Relaxed structures from a DFT study of H2 adsorbed on hydroxylated anatase TiO2(001), with 4.7 terminal OH per nm²

They can include metastable forms and reference structures, such as a clean host or a free molecule. Learned potentials proposed many of the starting structures, and made any amorphous part.

A slab (H14O78Ti36), relaxed in r2SCAN+rVV10 with the first 63 atoms held:
128
Lattice="11.3252 0 0 0 11.3252 0 0 0 29" pbc="T T F"
H 8.209 0.358 5
H 1.219 0.565 5.51
H 5.074 3.08 5.616
O 7.602 0.597 5.709
H 11.316 2.146 5.725
O 0.296 0.587 5.818
O 3.492 0.589 5.821
H 3.692 1.567 5.768
H 7.426 2.144 5.76
O 11.254 3.138 5.788
O 4.137 3.077 5.883
O 7.269 3.125 5.881
O 0.017 5.879 6.621
O 3.733 5.895 6.627
O 7.56 5.909 6.598
O 11.28 9.149 6.622
O 3.805 9.166 6.598
O 7.571 9.197 6.658
Ti 11.31 4.165 7.205
Ti 3.755 10.856 7.22
Ti 7.536 10.867 7.233
Ti 3.772 4.221 7.28
Ti 7.527 4.213 7.252
Ti 11.322 10.812 7.269
Ti -0.001 7.499 7.414
Ti 3.772 7.538 7.405
Ti 7.549 7.511 7.417
O 9.453 11.131 7.65
O 5.666 11.151 7.643
O 1.909 3.917 7.657
O 9.411 4.004 7.693
O 5.644 4.198 7.778
O 5.663 7.532 7.775
O 9.434 7.519 7.785
O 1.884 7.566 7.78
O 1.871 10.9 7.752
O 3.765 3.738 9.233
O 7.541 3.722 9.218
O 11.323 3.737 9.187
O 7.551 11.246 9.197
O 11.315 11.25 9.237
O 3.781 11.277 9.204
O 3.774 7.502 9.328
O 7.546 7.479 9.333
O 11.324 7.494 9.337
Ti 1.874 3.714 9.639
Ti 9.431 3.734 9.633
Ti 5.655 11.305 9.639
Ti 9.438 11.298 9.65
Ti 5.659 3.75 9.663
Ti 1.887 7.501 9.727
Ti 5.658 7.518 9.728
Ti 9.437 7.51 9.728
Ti 1.89 11.271 9.658
O 1.877 1.839 10.058
O 5.665 1.846 10.059
O 9.434 1.844 10.06
O 1.883 5.615 10.093
O 5.657 5.631 10.125
O 9.435 5.617 10.103
O 1.894 9.389 10.119
O 5.66 9.404 10.093
O 9.427 9.398 10.096
O 5.644 11.288 11.607
O 9.439 11.294 11.636
O 1.87 3.721 11.672
O 5.667 3.721 11.694
O 9.432 3.723 11.68
O 1.886 7.512 11.67
O 5.658 7.516 11.699
O 9.43 7.508 11.687
O 1.885 11.294 11.656
Ti 1.885 9.413 12.039
Ti 5.655 9.409 12.03
Ti 9.429 9.413 12.028
Ti 5.652 1.83 12.083
Ti 1.886 1.861 12.105
Ti 9.43 1.863 12.096
Ti 1.881 5.612 12.096
Ti 5.667 5.589 12.126
Ti 9.434 5.601 12.127
O 3.768 9.41 12.435
O 7.543 9.406 12.421
O 11.321 9.383 12.426
O 3.761 1.841 12.537
O 7.552 1.809 12.506
O 11.316 1.805 12.547
O 3.776 5.612 12.53
O 11.324 5.596 12.541
O 7.542 5.616 12.576
O 5.67 1.45 13.982
O 1.895 6.043 13.989
O 1.878 9.43 13.993
O 9.432 9.426 13.973
O 5.659 9.473 13.979
O 1.878 1.716 14.096
O 9.413 1.698 14.091
O 5.632 5.794 14.113
O 9.454 5.871 14.068
Ti 7.543 9.399 14.343
Ti 11.317 9.406 14.341
Ti 3.771 9.435 14.356
Ti 0.005 1.434 14.513
Ti 3.788 1.424 14.521
Ti 7.543 1.381 14.475
Ti 0.011 6.095 14.51
Ti 3.77 6.104 14.482
Ti 7.557 6.054 14.557
O 3.806 7.783 15.119
O 7.528 7.773 15.126
O 11.304 7.797 15.147
O 7.589 11.049 15.137
O 11.295 11.094 15.103
O 3.734 11.065 15.161
O 4.069 2.495 15.908
O 7.216 2.491 15.912
O 0.251 5.028 15.901
O 3.42 4.976 15.9
O 11.271 2.493 16.03
H 3.858 3.472 15.975
H 0.104 4.044 16.01
H 7.547 4.052 16.041
O 7.614 5.043 15.988
H 6.281 2.486 16.188
H 2.486 4.981 16.175
H 10.686 2.215 16.747
H 9.015 1.202 17.607
H 9.578 0.741 17.77

A slab (H14O78Ti36), relaxed in r2SCAN+rVV10 with the first 63 atoms held:
128
Lattice="11.3252 0 0 0 11.3252 0 0 0 29" pbc="T T F"
H 8.209 0.358 5
H 1.219 0.565 5.51
H 5.074 3.08 5.616
O 7.602 0.597 5.709
H 11.316 2.146 5.725
O 0.296 0.587 5.818
O 3.492 0.589 5.821
H 3.692 1.567 5.768
H 7.426 2.144 5.76
O 11.254 3.138 5.788
O 4.137 3.077 5.883
O 7.269 3.125 5.881
O 0.017 5.879 6.621
O 3.733 5.895 6.627
O 7.56 5.909 6.598
O 11.28 9.149 6.622
O 3.805 9.166 6.598
O 7.571 9.197 6.658
Ti 11.31 4.165 7.205
Ti 3.755 10.856 7.22
Ti 7.536 10.867 7.233
Ti 3.772 4.221 7.28
Ti 7.527 4.213 7.252
Ti 11.322 10.812 7.269
Ti -0.001 7.499 7.414
Ti 3.772 7.538 7.405
Ti 7.549 7.511 7.417
O 9.453 11.131 7.65
O 5.666 11.151 7.643
O 1.909 3.917 7.657
O 9.411 4.004 7.693
O 5.644 4.198 7.778
O 5.663 7.532 7.775
O 9.434 7.519 7.785
O 1.884 7.566 7.78
O 1.871 10.9 7.752
O 3.765 3.738 9.233
O 7.541 3.722 9.218
O 11.323 3.737 9.187
O 7.551 11.246 9.197
O 11.315 11.25 9.237
O 3.781 11.277 9.204
O 3.774 7.502 9.328
O 7.546 7.479 9.333
O 11.324 7.494 9.337
Ti 1.874 3.714 9.639
Ti 9.431 3.734 9.633
Ti 5.655 11.305 9.639
Ti 9.438 11.298 9.65
Ti 5.659 3.75 9.663
Ti 1.887 7.501 9.727
Ti 5.658 7.518 9.728
Ti 9.437 7.51 9.728
Ti 1.89 11.271 9.658
O 1.877 1.839 10.058
O 5.665 1.846 10.059
O 9.434 1.844 10.06
O 1.883 5.615 10.093
O 5.657 5.631 10.125
O 9.435 5.617 10.103
O 1.894 9.389 10.119
O 5.66 9.404 10.093
O 9.427 9.398 10.096
O 5.644 11.288 11.608
O 9.439 11.294 11.636
O 1.871 3.721 11.671
O 5.667 3.721 11.694
O 9.431 3.723 11.679
O 1.887 7.511 11.67
O 5.658 7.516 11.699
O 9.43 7.508 11.687
O 1.885 11.294 11.656
Ti 1.885 9.413 12.039
Ti 5.654 9.409 12.031
Ti 9.43 9.413 12.029
Ti 5.652 1.831 12.084
Ti 1.886 1.861 12.106
Ti 9.429 1.863 12.095
Ti 1.881 5.612 12.096
Ti 5.668 5.589 12.125
Ti 9.434 5.6 12.126
O 3.769 9.409 12.437
O 7.543 9.406 12.422
O 11.321 9.382 12.428
O 3.761 1.842 12.537
O 7.552 1.808 12.506
O 11.315 1.806 12.547
O 3.777 5.612 12.529
O 11.324 5.596 12.539
O 7.542 5.617 12.575
O 5.67 1.459 13.986
O 1.895 6.038 13.989
O 1.878 9.429 13.992
O 9.433 9.425 13.974
O 5.658 9.473 13.98
O 1.877 1.719 14.096
O 9.413 1.703 14.09
O 5.633 5.791 14.113
O 9.454 5.867 14.068
Ti 7.543 9.398 14.344
Ti 11.319 9.404 14.343
Ti 3.77 9.433 14.358
Ti 0.003 1.436 14.512
Ti 3.788 1.426 14.522
Ti 7.544 1.382 14.478
Ti 0.011 6.091 14.508
Ti 3.771 6.1 14.481
Ti 7.557 6.053 14.557
O 3.807 7.779 15.116
O 7.529 7.771 15.126
O 11.303 7.793 15.143
O 7.59 11.049 15.137
O 11.294 11.098 15.096
O 3.735 11.067 15.158
O 4.057 2.489 15.916
O 7.229 2.489 15.918
O 0.25 5.027 15.903
O 3.419 4.974 15.901
O 11.271 2.488 16.038
H 3.856 3.468 15.981
H 0.102 4.045 16.015
H 7.556 4.051 16.045
O 7.616 5.042 15.989
H 6.302 2.473 16.216
H 2.484 4.977 16.171
H 10.72 2.213 16.779
H 1.79 9.069 17.126
H 1.905 9.804 17.101

A slab (H14O78Ti36), relaxed in r2SCAN+rVV10 with the first 63 atoms held:
128
Lattice="11.3252 0 0 0 11.3252 0 0 0 29" pbc="T T F"
H 8.209 0.358 5
H 1.219 0.565 5.51
H 5.074 3.08 5.616
O 7.602 0.597 5.709
H 11.316 2.146 5.725
O 0.296 0.587 5.818
O 3.492 0.589 5.821
H 3.692 1.567 5.768
H 7.426 2.144 5.76
O 11.254 3.138 5.788
O 4.137 3.077 5.883
O 7.269 3.125 5.881
O 0.017 5.879 6.621
O 3.733 5.895 6.627
O 7.56 5.909 6.598
O 11.28 9.149 6.622
O 3.805 9.166 6.598
O 7.571 9.197 6.658
Ti 11.31 4.165 7.205
Ti 3.755 10.856 7.22
Ti 7.536 10.867 7.233
Ti 3.772 4.221 7.28
Ti 7.527 4.213 7.252
Ti 11.322 10.812 7.269
Ti -0.001 7.499 7.414
Ti 3.772 7.538 7.405
Ti 7.549 7.511 7.417
O 9.453 11.131 7.65
O 5.666 11.151 7.643
O 1.909 3.917 7.657
O 9.411 4.004 7.693
O 5.644 4.198 7.778
O 5.663 7.532 7.775
O 9.434 7.519 7.785
O 1.884 7.566 7.78
O 1.871 10.9 7.752
O 3.765 3.738 9.233
O 7.541 3.722 9.218
O 11.323 3.737 9.187
O 7.551 11.246 9.197
O 11.315 11.25 9.237
O 3.781 11.277 9.204
O 3.774 7.502 9.328
O 7.546 7.479 9.333
O 11.324 7.494 9.337
Ti 1.874 3.714 9.639
Ti 9.431 3.734 9.633
Ti 5.655 11.305 9.639
Ti 9.438 11.298 9.65
Ti 5.659 3.75 9.663
Ti 1.887 7.501 9.727
Ti 5.658 7.518 9.728
Ti 9.437 7.51 9.728
Ti 1.89 11.271 9.658
O 1.877 1.839 10.058
O 5.665 1.846 10.059
O 9.434 1.844 10.06
O 1.883 5.615 10.093
O 5.657 5.631 10.125
O 9.435 5.617 10.103
O 1.894 9.389 10.119
O 5.66 9.404 10.093
O 9.427 9.398 10.096
O 5.646 11.288 11.608
O 9.44 11.294 11.636
O 1.872 3.721 11.671
O 5.666 3.721 11.694
O 9.433 3.723 11.679
O 1.887 7.512 11.671
O 5.659 7.517 11.699
O 9.43 7.508 11.687
O 1.885 11.294 11.656
Ti 1.885 9.413 12.04
Ti 5.656 9.409 12.031
Ti 9.429 9.413 12.028
Ti 5.653 1.83 12.083
Ti 1.886 1.861 12.105
Ti 9.431 1.863 12.095
Ti 1.882 5.612 12.096
Ti 5.668 5.589 12.125
Ti 9.434 5.6 12.126
O 3.769 9.41 12.436
O 7.543 9.407 12.423
O 11.321 9.381 12.428
O 3.762 1.84 12.536
O 7.553 1.81 12.506
O 11.316 1.805 12.547
O -0.001 5.596 12.54
O 3.777 5.614 12.529
O 7.542 5.615 12.574
O 5.67 1.455 13.983
O 1.896 6.037 13.99
O 1.878 9.43 13.995
O 9.432 9.427 13.972
O 5.66 9.475 13.98
O 1.879 1.721 14.095
O 9.415 1.705 14.091
O 5.632 5.791 14.113
O 9.454 5.868 14.067
Ti 7.545 9.401 14.346
Ti 11.316 9.404 14.343
Ti 3.771 9.435 14.355
Ti 0.005 1.437 14.514
Ti 3.788 1.425 14.521
Ti 7.544 1.386 14.476
Ti 0.012 6.09 14.508
Ti 3.772 6.103 14.482
Ti 7.557 6.053 14.556
O 3.807 7.782 15.117
O 7.527 7.771 15.123
O 11.305 7.792 15.143
O 7.59 11.054 15.136
O 11.298 11.098 15.096
O 3.734 11.066 15.159
O 4.063 2.494 15.91
O 7.221 2.497 15.911
O 0.247 5.026 15.902
O 3.424 4.978 15.903
O 11.278 2.487 16.041
H 3.858 3.472 15.978
H 0.103 4.043 16.015
H 7.55 4.056 16.045
O 7.615 5.047 15.992
H 6.291 2.485 16.2
H 2.49 4.983 16.178
H 10.741 2.207 16.79
H 9.465 9.033 17.114
H 9.391 9.773 17.104
